Relaxed surfaces of TiGa2 (I41/amd)

Miller indices refer to the conventional cell with roughly a = 3.9 Å, c = 24.1 Å. A slab's termination, or an adsorbate's site, needn't be the most stable one. Unless it was free, the lattice is the bulk crystal's, which may come from another functional.

A (116) slab (40 Ga and 20 Ti atoms), relaxed in PBEsol:
60
Lattice="5.4874 0 0 0 14.6006 0 0 0 23.9598" pbc="T T F"
Ga 3.504 5.516 7.145
Ga 1.984 12.817 7.145
Ga 2.124 3.019 7.224
Ga 0.78 5.476 7.219
Ga 3.363 10.319 7.224
Ga 4.708 12.776 7.219
Ga 0.59 0.716 7.341
Ga 4.897 8.016 7.341
Ti 3.343 0.543 7.552
Ti 4.811 3.168 7.642
Ti 2.145 7.844 7.552
Ti 0.677 10.468 7.642
Ga 3.382 4.046 9.646
Ga 2.106 11.346 9.646
Ga 4.814 1.436 9.664
Ga 0.698 3.998 9.673
Ti 4.836 6.309 9.662
Ga 0.673 8.736 9.664
Ga 4.79 11.298 9.673
Ti 0.651 13.609 9.662
Ti 2.04 1.669 9.803
Ga 2.085 6.476 9.775
Ti 3.448 8.969 9.803
Ga 3.403 13.776 9.775
Ga 3.457 2.444 11.944
Ti 2.064 4.751 11.892
Ga 3.423 7.222 11.931
Ga 2.03 9.744 11.944
Ti 3.424 12.052 11.892
Ga 2.064 14.522 11.931
Ga 0.714 2.443 12.016
Ga 4.808 4.965 12.029
Ga 4.774 9.743 12.016
Ga 0.68 12.265 12.029
Ti 4.807 0.135 12.068
Ti 0.68 7.435 12.068
Ti 4.784 3.218 14.156
Ga 0.659 5.711 14.185
Ti 0.704 10.518 14.156
Ga 4.828 13.011 14.185
Ga 0.638 0.841 14.314
Ga 3.441 0.889 14.287
Ga 2.071 3.45 14.295
Ti 3.395 5.878 14.297
Ga 4.849 8.141 14.314
Ga 2.046 8.189 14.287
Ga 3.417 10.751 14.295
Ti 2.092 13.178 14.297
Ti 2.067 1.719 16.318
Ti 3.421 9.019 16.318
Ti 0.599 4.343 16.408
Ti 4.889 11.643 16.408
Ga 3.334 4.171 16.619
Ga 2.154 11.471 16.619
Ga 4.868 1.868 16.736
Ga 1.964 6.711 16.741
Ga 0.619 9.168 16.736
Ga 3.523 14.011 16.741
Ga 4.728 6.67 16.814
Ga 0.76 13.971 16.814

A (001) slab (8 Ga and 4 Ti atoms), relaxed in PBEsol:
12
Lattice="3.8802 0 0 0 3.8802 0 0 0 24.9941" pbc="T T F"
Ga 0 0.97 7.296
Ti 1.94 2.91 7.683
Ga 1.94 0.97 9.463
Ga 0 2.91 9.474
Ti 1.94 2.91 11.337
Ga 0 0.97 11.599
Ga 0 2.91 13.395
Ti 1.94 0.97 13.657
Ga 0 0.97 15.52
Ga 1.94 2.91 15.531
Ti 1.94 0.97 17.311
Ga 0 2.91 17.698

A (101) slab (24 Ga and 12 Ti atoms), relaxed in PBEsol:
36
Lattice="3.8802 0 0 -1.9401 12.2144 0 0 0 25.9124" pbc="T T F"
Ga 0.97 1.025 7.542
Ga 2.91 2.998 7.609
Ga 0.97 5.068 7.918
Ga 0.97 8.908 8.413
Ti -0.97 6.946 8.469
Ti -0.97 10.784 8.905
Ti 2.91 0.822 9.384
Ga 0.97 2.746 9.574
Ti 2.91 4.529 9.989
Ga 0.97 6.536 10.223
Ga -0.97 8.652 10.486
Ga 0.97 10.664 10.833
Ga 0.97 0.243 11.189
Ga 2.91 2.35 11.533
Ga 0.97 4.457 11.882
Ti -0.97 6.508 12.172
Ga 0.97 8.318 12.43
Ti -0.97 10.15 12.767
Ti 2.91 0.215 13.145
Ga 0.97 2.048 13.483
Ti 2.91 3.857 13.741
Ga 0.97 5.908 14.03
Ga -0.97 8.016 14.38
Ga 0.97 10.122 14.724
Ga -0.97 11.915 15.08
Ga 2.91 1.713 15.426
Ga 0.97 3.83 15.689
Ti 2.91 5.837 15.924
Ga 0.97 7.62 16.339
Ti -0.97 9.543 16.529
Ti 0.97 11.795 17.008
Ti 2.91 3.419 17.443
Ga 0.97 1.457 17.499
Ga 0.97 5.297 17.995
Ga -0.97 7.367 18.303
Ga 0.97 9.34 18.37

A (118) slab (48 Ga and 24 Ti atoms), relaxed in PBEsol:
72
Lattice="5.4874 0 0 2.7437 16.3057 0 0 0 26.7016" pbc="T T F"
Ga 4.847 14.713 7.32
Ga 3.507 0.777 7.535
Ga 0.764 0.784 7.574
Ti 7.602 14.771 7.676
Ga 4.914 3.18 8.039
Ti 2.158 3 8.241
Ga 3.374 5.461 8.245
Ga 2.001 7.918 8.478
Ga 4.724 7.867 8.543
Ti 6.174 5.544 8.685
Ga 6.068 10.344 8.991
Ti 3.357 10.147 9.185
Ga 7.586 12.566 9.163
Ti 4.803 12.845 9.502
Ga 3.489 15.197 9.772
Ga 6.175 15.192 9.769
Ti 4.85 1.153 10.12
Ga 2.098 1.302 10.239
Ga 0.683 3.552 10.456
Ti 3.462 3.77 10.625
Ga 2.105 6.127 10.789
Ga 4.79 6.088 10.795
Ti 6.135 8.368 11.081
Ga 3.401 8.51 11.213
Ga 4.815 10.786 11.357
Ti 2.041 10.976 11.539
Ga 6.172 13.268 11.739
Ga 3.408 13.299 11.751
Ti 4.81 15.587 12.059
Ga 7.554 15.798 12.249
Ga 3.428 1.739 12.479
Ti 0.685 1.937 12.667
Ga 2.043 4.232 12.858
Ga 4.785 4.234 12.915
Ti 3.426 6.522 13.098
Ga 6.169 6.715 13.261
Ga 2.062 8.961 13.441
Ti 4.805 9.154 13.604
Ga 3.446 11.442 13.786
Ga 6.188 11.444 13.844
Ti 7.546 13.739 14.035
Ga 4.803 13.937 14.222
Ga 3.421 16.184 14.452
Ti 3.421 0.089 14.642
Ga 2.059 2.408 14.962
Ga 4.823 2.377 14.951
Ti 6.19 4.7 15.163
Ga 3.417 4.89 15.344
Ga 4.831 7.166 15.488
Ti 2.096 7.308 15.621
Ga 6.127 9.549 15.912
Ga 3.442 9.588 15.906
Ti 4.769 11.906 16.076
Ga 2.061 12.124 16.246
Ga 6.133 14.374 16.462
Ti 3.381 14.523 16.581
Ga 2.056 0.484 16.932
Ga 4.742 0.479 16.93
Ti 3.428 2.831 17.199
Ga 0.645 3.11 17.539
Ti 4.874 5.529 17.516
Ga 2.163 5.332 17.711
Ti 2.057 10.132 18.017
Ga 3.507 7.809 18.159
Ga 6.23 7.758 18.223
Ga 4.857 10.215 18.457
Ti 6.073 12.676 18.46
Ga 3.317 12.496 18.662
Ti 0.629 0.905 19.026
Ga 7.467 14.892 19.127
Ga 4.724 14.899 19.166
Ga 3.384 0.964 19.382

A (217) slab (56 Ga and 28 Ti atoms), relaxed in PBEsol:
84
Lattice="8.6764 0 0 0.8676 13.5024 0 0 0 25.5296" pbc="T T F"
Ga 3.638 12.12 7.513
Ga 5.204 9.877 7.631
Ga 7.093 7.579 7.74
Ga 1.713 3.35 7.855
Ti 8.72 5.5 8.074
Ga 7.939 10.254 8.129
Ti 3.366 1.212 8.155
Ga 2.651 5.952 8.334
Ga 4.282 3.733 8.43
Ti 6.084 12.313 8.38
Ti 0.92 8.132 8.583
Ga 6.04 1.398 8.676
Ga 1.829 10.627 8.727
Ga 8.737 12.91 8.784
Ga 6.86 3.968 9.101
Ga 3.523 8.34 9.18
Ti 5.281 6.144 9.412
Ti 8.637 1.967 9.527
Ti 2.589 13.056 9.806
Ga 4.335 10.98 9.93
Ti 6.124 8.966 10.017
Ga 7.804 6.746 10.157
Ga 0.863 4.412 10.256
Ga 2.566 2.212 10.416
Ga 4.35 0.219 10.479
Ga 6.986 11.406 10.609
Ga 8.686 9.146 10.829
Ga 3.478 4.836 10.901
Ti 1.755 6.898 10.978
Ti 5.188 2.78 11.058
Ti 6.925 0.351 11.349
Ga 0.864 11.778 11.346
Ti 2.592 9.741 11.48
Ga 4.334 7.509 11.597
Ga 6.087 5.18 11.765
Ga 7.79 2.959 11.936
Ga 0.852 0.968 12.022
Ga 3.427 12.198 12.204
Ga 5.201 9.881 12.375
Ti 6.925 7.651 12.533
Ti 1.75 3.563 12.639
Ga 8.685 5.624 12.576
Ti 3.455 1.121 12.891
Ti 7.825 10.535 12.996
Ga 6.065 12.562 12.953
Ga 0.873 8.305 13.155
Ga 2.646 5.987 13.325
Ga 4.354 3.715 13.507
Ga 6.092 1.724 13.593
Ga 8.662 13.006 13.765
Ga 1.74 10.676 13.933
Ti 3.481 8.445 14.05
Ti 6.957 4.332 14.18
Ga 5.21 6.407 14.183
Ti 8.695 1.903 14.472
Ti 4.319 11.288 14.551
Ga 2.596 13.35 14.628
Ga 6.064 9.039 14.701
Ga 7.764 6.779 14.921
Ga 2.64 2.472 15.113
Ga 0.856 4.465 15.05
Ga 4.342 0.271 15.274
Ga 6.946 11.44 15.372
Ti 8.626 9.22 15.513
Ga 1.739 7.206 15.6
Ti 3.484 5.129 15.724
Ti 5.246 2.717 16.003
Ti 0.792 12.042 16.118
Ga 2.55 9.845 16.35
Ga 7.023 0.716 16.428
Ga 6.013 5.276 16.746
Ga 4.245 7.559 16.803
Ga 7.842 3.285 16.854
Ti 5.153 10.054 16.946
Ga 0.924 0.95 17.1
Ti 8.666 5.872 17.15
Ga 3.423 12.233 17.196
Ti 1.84 3.472 17.375
Ga 6.811 7.931 17.401
Ti 6.03 12.686 17.456
Ga 3.493 1.334 17.674
Ga 7.656 10.606 17.79
Ga 0.869 8.309 17.898
Ga 2.436 6.066 18.016

A (2 1 11) slab (64 Ga and 32 Ti atoms), relaxed in PBEsol:
96
Lattice="8.6764 0 0 2.6029 15.3791 0 0 0 25.3204" pbc="T T F"
Ga 4.487 0.626 7.501
Ga 6.074 5.817 7.55
Ga 5.324 10.557 7.454
Ga 6.232 13.212 7.473
Ti 5.203 3.286 7.711
Ga 8.776 13.858 7.791
Ti 6.957 8.496 8.069
Ti 7.899 11.252 8.124
Ga 7.788 3.714 8.223
Ga 8.681 6.402 8.168
Ga 9.577 9.116 8.266
Ti 6.922 1.061 8.394
Ga 2.636 14.408 8.494
Ga 10.512 11.655 8.586
Ga 0.926 1.759 8.657
Ga 2.543 6.977 8.769
Ti 1.649 4.401 9.022
Ga 5.158 14.976 9.088
Ti 3.518 9.56 9.297
Ti 4.355 12.408 9.305
Ti 3.466 2.082 9.638
Ga 4.27 4.814 9.596
Ga 5.115 7.447 9.557
Ga 6.084 10.235 9.923
Ga 6.957 12.729 10.109
Ga 7.777 15.357 10.077
Ga 6.082 2.843 10.193
Ti 6.879 5.473 10.315
Ga 7.834 7.973 10.446
Ti 9.592 13.426 10.622
Ga 7.838 0.586 10.741
Ti 8.706 10.562 10.695
Ti 8.669 3.147 10.992
Ga 1.745 8.537 11.029
Ga 9.522 5.858 11.057
Ga 2.599 11.308 11.169
Ga 1.735 1.136 11.424
Ga 3.482 13.794 11.406
Ga 2.601 3.907 11.531
Ti 3.464 6.546 11.555
Ga 4.333 9.065 11.814
Ti 6.057 14.529 11.95
Ga 4.32 1.69 12.128
Ti 5.193 11.637 12.065
Ti 5.19 4.217 12.343
Ga 6.054 6.903 12.43
Ga 6.946 9.637 12.495
Ga 7.81 12.374 12.558
Ga 6.936 2.209 12.825
Ga 8.675 14.851 12.762
Ga 7.829 4.942 12.891
Ti 8.692 7.629 12.977
Ga 9.562 10.156 13.192
Ti 8.689 0.209 13.255
Ti 10.428 12.696 13.37
Ga 0.873 2.781 13.507
Ti 1.742 5.3 13.765
Ga 2.605 7.939 13.789
Ga 3.471 10.71 13.897
Ga 4.327 13.431 13.915
Ga 2.607 0.538 14.151
Ga 3.461 3.308 14.291
Ga 4.361 5.988 14.263
Ti 5.213 8.698 14.328
Ti 5.176 1.283 14.625
Ga 6.045 11.26 14.579
Ti 6.893 13.799 14.699
Ga 6.048 3.873 14.874
Ti 7.003 6.372 15.005
Ga 7.8 9.003 15.128
Ga 8.708 11.867 15.243
Ga 9.528 14.496 15.212
Ga 7.798 1.611 15.397
Ga 9.612 7.032 15.725
Ti 1.74 9.764 15.683
Ga 8.767 4.399 15.764
Ti 1.688 2.285 16.023
Ti 3.454 14.817 16.015
Ga 2.651 12.248 16.232
Ti 3.557 7.444 16.299
Ga 2.663 4.869 16.551
Ga 3.37 0.19 16.734
Ga 4.28 10.087 16.663
Ga 5.172 12.817 16.826
Ti 6.96 10.785 16.927
Ga 4.305 2.73 17.054
Ga 6.094 8.132 17.097
Ti 5.984 0.594 17.196
Ga 5.201 5.444 17.152
Ti 6.926 3.35 17.251
Ga 7.709 13.367 17.529
Ti 8.68 8.559 17.61
Ga 7.809 6.029 17.77
Ga 9.395 11.22 17.819
Ga 10.253 14.013 17.847
Ga 8.558 1.289 17.866

A (114) slab (40 Ga and 20 Ti atoms), relaxed in PBEsol:
60
Lattice="5.4874 0 0 2.7437 13.2491 0 0 0 27.1762" pbc="T T F"
Ga 6.262 6.564 7.514
Ga 2.093 4.203 7.6
Ti 4.764 4.404 7.985
Ga 0.623 2.022 8.092
Ti 3.375 1.908 8.321
Ga 4.758 12.83 8.322
Ga 7.493 12.794 8.381
Ga 6.126 10.409 8.776
Ga 2.151 8.259 9.157
Ti 3.461 10.615 9.191
Ti 4.9 7.934 9.393
Ga 3.241 5.799 9.576
Ga 6.066 5.578 9.934
Ga 4.801 3.119 10.272
Ti 2.03 3.373 10.364
Ti 0.659 0.753 10.696
Ga 3.414 0.921 10.747
Ga 4.87 11.78 11.036
Ga 7.548 11.744 11.052
Ga 3.44 9.223 11.437
Ti 6.223 9.481 11.539
Ti 2.072 6.803 11.803
Ga 4.811 7.033 11.928
Ga 3.474 4.541 12.279
Ga 6.225 4.534 12.374
Ga 2.087 2.016 12.752
Ti 4.818 2.271 12.86
Ti 6.182 12.842 13.129
Ga 3.439 13.084 13.263
Ga 4.809 10.581 13.56
Ga 7.552 10.609 13.616
Ga 6.182 8.107 13.913
Ti 3.438 8.349 14.047
Ti 4.818 5.671 14.317
Ga 2.087 5.926 14.424
Ga 0.738 3.408 14.802
Ga 3.474 3.401 14.897
Ga 4.811 0.909 15.248
Ti 2.072 1.138 15.373
Ti 3.479 11.71 15.637
Ga 6.184 11.968 15.739
Ga 2.126 9.411 16.141
Ga 4.804 9.446 16.124
Ga 3.414 7.021 16.429
Ti 6.147 7.189 16.48
Ti 2.03 4.568 16.812
Ga 4.801 4.822 16.904
Ga 0.579 2.364 17.242
Ga 3.241 2.142 17.6
Ti 4.9 0.007 17.783
Ti 6.205 10.575 17.985
Ga 4.894 12.932 18.019
Ga 3.382 10.782 18.401
Ga 4.749 8.397 18.795
Ti 3.375 6.033 18.855
Ga 2.014 8.361 18.854
Ga 6.11 5.92 19.084
Ti 4.764 3.537 19.191
Ga 2.093 3.739 19.576
Ga 0.774 1.378 19.662

A (1 1 10) slab (48 Ga and 24 Ti atoms), relaxed in PBEsol:
72
Lattice="5.4874 0 0 0 18.2654 0 0 0 26.9602" pbc="T T F"
Ga 3.373 2.367 7.376
Ti 0.626 2.405 7.726
Ga 1.971 4.703 7.84
Ga 4.719 4.7 7.884
Ga 0.573 7.035 8.637
Ti 3.328 6.832 8.812
Ga 0.65 0.116 9.102
Ga 2.105 9.256 9.097
Ti 3.387 0.372 9.362
Ti 4.792 9.291 9.545
Ga 0.761 11.611 9.632
Ga 3.486 11.66 9.589
Ga 2.032 2.615 9.868
Ga 4.74 2.603 9.864
Ga 4.915 14.011 10.319
Ti 0.629 4.814 10.469
Ti 2.135 13.803 10.477
Ga 3.386 4.924 10.602
Ga 3.405 16.226 10.673
Ga 4.793 7.141 11.098
Ti 0.706 16.431 11.064
Ti 2.016 7.325 11.272
Ga 2.041 0.431 11.586
Ga 4.79 0.422 11.581
Ga 0.702 9.607 11.699
Ga 3.39 9.627 11.724
Ti 3.413 2.698 12.169
Ti 4.836 11.832 12.218
Ga 2.086 11.954 12.332
Ga 0.669 2.889 12.366
Ga 0.68 14.201 12.716
Ga 2.057 5.097 12.863
Ti 3.448 14.371 12.9
Ti 4.801 5.28 13.079
Ga 4.803 16.615 13.338
Ga 2.083 16.632 13.385
Ga 3.405 7.535 13.575
Ga 0.684 7.551 13.622
Ti 0.686 0.621 13.882
Ga 3.431 0.804 14.097
Ti 2.039 9.795 14.06
Ga 4.807 9.966 14.244
Ga 4.818 3.012 14.594
Ga 3.401 12.213 14.628
Ti 0.651 12.334 14.742
Ti 2.074 3.203 14.791
Ga 2.098 14.539 15.236
Ga 4.785 14.559 15.262
Ga 0.698 5.479 15.379
Ga 3.446 5.47 15.375
Ti 3.471 16.841 15.688
Ti 4.781 7.735 15.897
Ga 0.695 17.026 15.862
Ga 2.082 7.94 16.288
Ga 2.102 0.977 16.358
Ti 4.859 1.087 16.491
Ti 3.352 10.364 16.483
Ga 0.572 10.156 16.641
Ga 0.748 3.298 17.096
Ga 3.455 3.286 17.093
Ga 4.726 12.556 17.329
Ga 2.001 12.507 17.372
Ti 0.695 14.876 17.415
Ti 2.101 5.529 17.598
Ga 4.837 5.785 17.858
Ga 3.382 14.911 17.863
Ti 2.159 17.334 18.149
Ga 4.915 17.132 18.323
Ga 0.768 1.201 19.077
Ga 3.517 1.198 19.121
Ti 4.862 3.496 19.235
Ga 2.114 3.534 19.584

A (219) slab (64 Ga and 32 Ti atoms), relaxed in PBEsol:
96
Lattice="8.6764 0 0 -2.6029 14.3667 0 0 0 25.9748" pbc="T T F"
Ga 6.23 10.379 7.244
Ga 7.938 0.625 7.502
Ga 0.072 3.366 7.619
Ti 7.103 5.468 7.612
Ga -0.941 8.123 7.704
Ga 0.986 6.102 7.925
Ga 0.079 10.832 7.859
Ti -1.713 12.908 7.931
Ti 1.788 1.295 8.229
Ga 2.609 3.871 8.167
Ga 0.905 13.51 8.182
Ti 1.635 8.724 8.521
Ga 2.583 11.3 8.521
Ga 4.422 1.593 8.747
Ga 5.134 4.237 8.837
Ga 4.289 9.002 8.948
Ti 3.407 6.371 8.975
Ti 3.52 13.834 9.249
Ga 5.124 11.697 9.332
Ga 6.033 7.073 9.396
Ti 6.957 2.325 9.485
Ga 0.007 0.099 9.932
Ga -0.85 4.785 9.924
Ti 6.9 9.698 9.925
Ga 0.875 2.573 10.342
Ga -0.832 12.179 10.251
Ti -0.022 7.3 10.35
Ga 1.715 5.204 10.602
Ti 2.62 0.351 10.728
Ga 0.853 9.991 10.669
Ti 3.501 3.207 10.916
Ga 2.607 8.002 10.941
Ga 1.751 12.666 10.881
Ti 3.47 10.626 11.215
Ga 5.208 1.033 11.266
Ga 4.37 5.69 11.285
Ga 4.35 13.1 11.708
Ga 6.084 3.476 11.755
Ti 5.191 8.217 11.75
Ga 6.943 6.208 12.083
Ga 6.047 10.902 12.14
Ti 7.805 1.267 12.206
Ti -0.011 4.17 12.398
Ga -0.874 8.93 12.421
Ga -1.725 13.623 12.465
Ti 0.002 11.57 12.718
Ga 1.738 1.974 12.763
Ga 0.857 6.691 12.801
Ga 2.6 4.409 13.212
Ga 0.878 14.058 13.173
Ti 1.733 9.18 13.257
Ga 3.46 7.126 13.51
Ti 4.349 2.213 13.577
Ga 2.609 11.82 13.553
Ti 5.209 5.116 13.768
Ga 4.364 9.848 13.835
Ga 6.072 0.175 13.892
Ga 6.93 2.907 14.22
Ti 5.221 12.533 14.225
Ga 6.062 7.649 14.267
Ga -0.032 0.693 14.69
Ga -0.87 5.35 14.709
Ti -1.734 10.124 14.76
Ga -0.871 12.747 15.034
Ti 0.837 3.176 15.059
Ga -0.016 8.083 15.094
Ti 1.719 6.033 15.247
Ga 0.882 10.758 15.306
Ga 2.623 1.179 15.372
Ga 3.463 3.81 15.633
Ti 1.757 13.45 15.625
Ga 2.567 8.571 15.724
Ga 4.331 6.284 16.043
Ti 3.511 11.052 16.05
Ga 5.188 1.598 16.051
Ti 6.057 4.058 16.49
Ga 5.288 9.052 16.643
Ga 4.378 13.677 16.579
Ti 6.892 6.916 16.726
Ti 0.931 0.012 16.999
Ga 6.123 11.748 17.026
Ga 7.88 2.146 17.138
Ga -0.084 4.79 17.228
Ga -0.847 9.45 17.454
Ti 0.1 12.026 17.454
Ti 2.55 5.088 17.746
Ga 1.73 2.512 17.808
Ga 0.831 7.24 17.793
Ga 3.352 0.281 18.05
Ti 3.448 7.842 18.044
Ga 1.656 9.918 18.116
Ga 2.677 12.627 18.271
Ti 5.912 0.915 18.363
Ga 4.266 3.017 18.356
Ga 5.077 5.758 18.472
Ga 4.182 10.371 18.731

A (217) slab (56 Ga and 28 Ti atoms), relaxed in PBEsol with the first 30 atoms held:
84
Lattice="8.6764 0 0 0.8676 13.5024 0 0 0 25.3589" pbc="T T F"
Ga 2.603 2.587 10.826
Ga 4.338 0.281 11.016
Ga 8.676 9.534 11.213
Ti 6.941 11.553 11.168
Ti 1.735 7.492 11.27
Ga 5.206 2.955 11.612
Ti 3.471 4.997 11.555
Ti 6.941 0.936 11.658
Ga 0.868 12.207 11.81
Ga 2.603 9.901 11.999
Ga 6.073 5.651 12.197
Ga 4.338 7.618 12.178
Ga 7.809 3.368 12.376
Ga 0.868 1.062 12.565
Ti 3.471 12.334 12.717
Ti 6.941 8.272 12.82
Ga 5.206 10.314 12.763
Ti 8.676 5.778 13.105
Ti 3.471 1.716 13.207
Ga 1.735 3.736 13.162
Ga 6.073 12.988 13.359
Ga 7.809 10.682 13.549
Ga 2.603 6.432 13.747
Ga 0.868 8.399 13.728
Ga 4.338 4.148 13.925
Ga 6.073 1.843 14.115
Ga 1.735 11.095 14.313
Ti 8.676 13.114 14.267
Ti 3.471 9.053 14.37
Ti 5.206 6.558 14.655
Ga 4.535 7.652 7.216
Ga 7.951 3.443 7.594
Ga 6.173 5.52 7.592
Ga 0.846 1.048 7.791
Ga 7.061 8.077 7.884
Ga 3.625 12.234 7.921
Ti 5.225 10.078 8.192
Ti 8.641 5.895 8.334
Ga 3.593 1.413 8.363
Ga 7.854 10.636 8.539
Ti 1.706 3.475 8.58
Ga 0.859 8.429 8.677
Ti 6.122 12.807 8.768
Ga 6.184 1.809 8.873
Ga 2.595 6.063 8.858
Ga 4.337 4.05 9.022
Ga 8.708 13.024 9.378
Ga 3.393 8.711 9.464
Ti 1.766 10.833 9.631
Ti 5.154 6.648 9.822
Ti 6.918 4.233 10.014
Ga 8.649 2.168 10.095
Ti 1.765 0.145 10.195
Ga 4.324 11.398 10.318
Ga 6.106 9.089 10.416
Ga 7.806 6.895 10.624
Ga 0.888 4.903 10.685
Ti 8.665 2.453 14.733
Ga 6.931 4.507 14.8
Ga 1.735 0.193 14.918
Ga 4.329 11.468 15.096
Ga 6.061 9.161 15.216
Ga 7.831 7.143 15.283
Ga 0.874 4.945 15.467
Ga 2.599 2.616 15.555
Ti 4.331 0.366 15.76
Ti 8.683 9.803 15.871
Ti 1.767 7.386 16.184
Ga 7.051 11.944 16.214
Ti 5.13 3.194 16.298
Ga 6.853 1.049 16.551
Ga 3.54 5.379 16.592
Ga 2.484 9.956 16.934
Ga 0.908 12.179 16.9
Ga 4.351 7.952 17.047
Ti 0.821 1.245 17.138
Ga 6.117 5.608 17.261
Ti 5.164 10.501 17.278
Ga 7.766 3.402 17.372
Ti 6.998 8.115 17.504
Ga 3.449 12.598 17.537
Ti 1.683 3.872 17.649
Ga 8.673 6.021 17.845
Ga 3.364 1.833 17.916

A (316) slab (72 Ga and 36 Ti atoms), relaxed in PBEsol:
108
Lattice="12.2703 0 0 -4.9081 12.6086 0 0 0 24.1896" pbc="T T F"
Ga 7.07 6.658 7.228
Ga 0.47 0.398 7.438
Ga 2.808 4.497 7.39
Ga 8.712 4.579 7.409
Ga 3.472 10.768 7.385
Ga 10.851 2.178 7.5
Ga -0.805 8.398 7.47
Ga -3.016 10.765 7.453
Ti 6.405 0.069 7.633
Ti 4.502 2.409 7.584
Ti 5.25 8.643 7.634
Ti 0.928 6.434 7.674
Ga -0.378 10.955 8.113
Ga -0.973 4.72 8.176
Ga 5.291 4.882 8.227
Ga 5.991 11.146 8.23
Ga 7.061 2.607 8.296
Ga 8.915 0.643 8.425
Ga 3.358 6.985 8.44
Ti 0.935 2.793 8.487
Ga 7.719 8.879 8.517
Ti 1.587 9.123 8.59
Ti 2.806 0.417 8.676
Ti 9.604 6.766 8.704
Ti 9.47 3.157 9.642
Ga 7.649 5.169 9.715
Ti -2.133 9.471 9.711
Ga 5.219 1.039 9.763
Ga 3.336 2.955 9.808
Ga 1.507 5.07 9.765
Ti 5.839 7.134 9.848
Ga -0.294 7.328 9.791
Ga 3.976 9.238 9.814
Ga -3.982 11.44 9.833
Ga 2.099 11.429 9.757
Ti 11.359 0.748 9.852
Ti 5.821 3.525 10.82
Ga 3.988 5.49 10.826
Ga 4.578 11.769 10.811
Ti 7.658 1.161 10.929
Ga 1.527 1.385 10.916
Ga -0.319 3.266 10.922
Ga 10.153 5.413 10.905
Ga 8.305 7.697 10.881
Ga 0.31 9.584 10.939
Ti 6.44 9.841 10.898
Ga -1.47 11.768 10.877
Ti 2.141 7.419 11.004
Ti 2.755 10.213 12.047
Ti 3.982 1.48 12.119
Ga 10.119 1.745 12.083
Ga 8.286 3.628 12.106
Ti 2.154 3.893 12.071
Ga 0.293 5.818 12.087
Ga 6.469 5.821 12.062
Ti -1.528 7.769 12.142
Ga 4.584 8.05 12.078
Ga -3.357 9.932 12.112
Ga 0.934 12.164 12.102
Ga 7.028 12.162 12.127
Ti -0.914 10.563 13.186
Ga 6.454 2.107 13.268
Ga 4.608 3.988 13.273
Ti -1.523 4.212 13.261
Ga 2.697 6.214 13.312
Ti 7.057 8.141 13.291
Ga 0.917 8.399 13.25
Ga 5.193 10.285 13.309
Ga 3.345 12.569 13.285
Ti 0.314 1.848 13.37
Ga 8.919 6.213 13.379
Ga -2.761 12.492 13.364
Ti 7.047 4.625 14.338
Ti 7.658 10.848 14.342
Ga 4.628 0.303 14.424
Ga 2.799 2.419 14.382
Ga 0.916 4.334 14.427
Ga 5.209 6.542 14.357
Ga -0.872 6.553 14.433
Ga -2.749 8.744 14.376
Ga 1.521 10.654 14.399
Ga 10.757 0.205 14.475
Ti 8.935 2.217 14.548
Ti 3.36 8.511 14.478
Ti 3.329 4.956 15.513
Ti 3.893 11.216 15.486
Ti -0.36 8.859 15.6
Ti 5.2 2.581 15.703
Ga 5.778 9.103 15.673
Ga -2.131 10.997 15.75
Ga 9.491 4.731 15.765
Ga -0.926 2.766 15.894
Ga 0.844 0.492 15.962
Ga 7.108 0.654 16.014
Ga 7.507 6.836 15.96
Ga 1.605 7.027 16.077
Ti 0.299 11.548 16.516
Ti 1.633 2.964 16.605
Ti -0.27 5.305 16.557
Ti 8.247 9.339 16.555
Ga 7.554 3.196 16.689
Ga 4.243 7.218 16.736
Ga 2.032 9.584 16.72
Ga 9.694 0.795 16.781
Ga 3.327 0.877 16.799
Ga 5.665 4.975 16.752
Ga -2.245 7.214 16.805
Ga 6.427 11.324 16.961

A (114) slab (40 Ga and 20 Ti atoms), relaxed in PBEsol:
60
Lattice="5.4874 0 0 2.7437 13.2491 0 0 0 26.9138" pbc="T T F"
Ga 4.775 9.176 7.4
Ga 3.484 6.693 7.595
Ti 2.12 8.992 7.569
Ga 6.238 6.7 7.656
Ga 2.123 4.288 8.068
Ti 4.811 4.499 8.461
Ga 0.612 2.06 8.56
Ti 3.363 1.918 8.796
Ga 4.769 12.822 8.771
Ga 7.514 12.843 8.796
Ga 6.159 10.412 9.304
Ti 3.443 10.548 9.562
Ti 4.845 7.949 9.963
Ga 2.063 8.129 9.999
Ga 3.381 5.712 10.282
Ga 6.187 5.667 10.314
Ga 4.819 3.148 10.742
Ti 2.043 3.397 10.842
Ti 0.653 0.769 11.137
Ga 3.406 0.933 11.208
Ga 7.526 11.744 11.479
Ga 4.802 11.772 11.484
Ga 3.42 9.241 11.967
Ti 6.174 9.493 12.043
Ti 2.073 6.786 12.362
Ga 4.811 7.032 12.48
Ga 3.453 4.52 12.83
Ga 6.201 4.541 12.875
Ga 2.073 2.038 13.222
Ti 4.813 2.289 13.341
Ti 6.161 12.845 13.573
Ga 3.415 13.097 13.691
Ga 4.774 10.594 14.039
Ga 7.522 10.614 14.084
Ga 6.164 8.103 14.434
Ti 3.414 8.349 14.552
Ti 4.801 5.642 14.871
Ga 2.068 5.893 14.947
Ga 3.449 3.391 15.435
Ga 6.173 3.362 15.43
Ga 4.825 0.952 15.706
Ti 2.091 1.116 15.777
Ti 3.444 11.737 16.071
Ga 6.156 11.986 16.172
Ga 2.106 9.422 16.632
Ga 4.787 9.467 16.6
Ga 3.424 7.005 16.915
Ti 6.13 7.186 16.951
Ti 2.044 4.586 17.352
Ga 4.816 4.722 17.61
Ga 0.719 2.312 18.143
Ga 3.46 2.291 18.118
Ti 7.612 13.216 18.117
Ga 4.876 13.075 18.353
Ti 6.164 10.636 18.453
Ga 3.364 10.847 18.846
Ti 3.367 6.142 19.345
Ga 2.003 8.441 19.319
Ga 4.737 8.434 19.258
Ga 6.2 5.959 19.514
